Relaxed crystal structures

Sc4P3S (Cmmm), relaxed in r2SCAN:
{"group": "Cmmm", "cell": {"a": 7.484, "b": 10.577, "c": 3.741}, "sites": [["Sc", "4g", 0.2552, 0, 0], ["Sc", "4j", 0, 0.252, 0.5], ["P", "2c", 0.5, 0, 0.5], ["P", "4e", 0.25, 0.25, 0], ["S", "2d", 0, 0, 0.5]]}

Sc2NiP (Amm2), relaxed in r2SCAN:
{"group": "Amm2", "cell": {"a": 3.755, "b": 3.652, "c": 9.734}, "sites": [["Sc", "2a", 0, 0, 0], ["Sc", "2b", 0.5, 0, 0.2835], ["Ni", "2a", 0, 0, 0.7174], ["P", "2b", 0.5, 0, 0.5699]]}

Sc3PS2 (Immm), relaxed in r2SCAN:
{"group": "Immm", "cell": {"a": 3.71, "b": 5.234, "c": 11.179}, "sites": [["Sc", "2a", 0, 0, 0], ["Sc", "4i", 0, 0, 0.3402], ["P", "2d", 0.5, 0, 0.5], ["S", "4j", 0.5, 0, 0.1682]]}

Sc3Ru3CP2 (P-62m), relaxed in r2SCAN:
{"group": "P-62m", "cell": {"a": 6.498, "c": 3.432}, "sites": [["Sc", "3f", 0.3906, 0, 0], ["Ru", "3g", 0.7661, 0, 0.5], ["C", "1a", 0, 0, 0], ["P", "2d", "1/3", "2/3", 0.5]]}
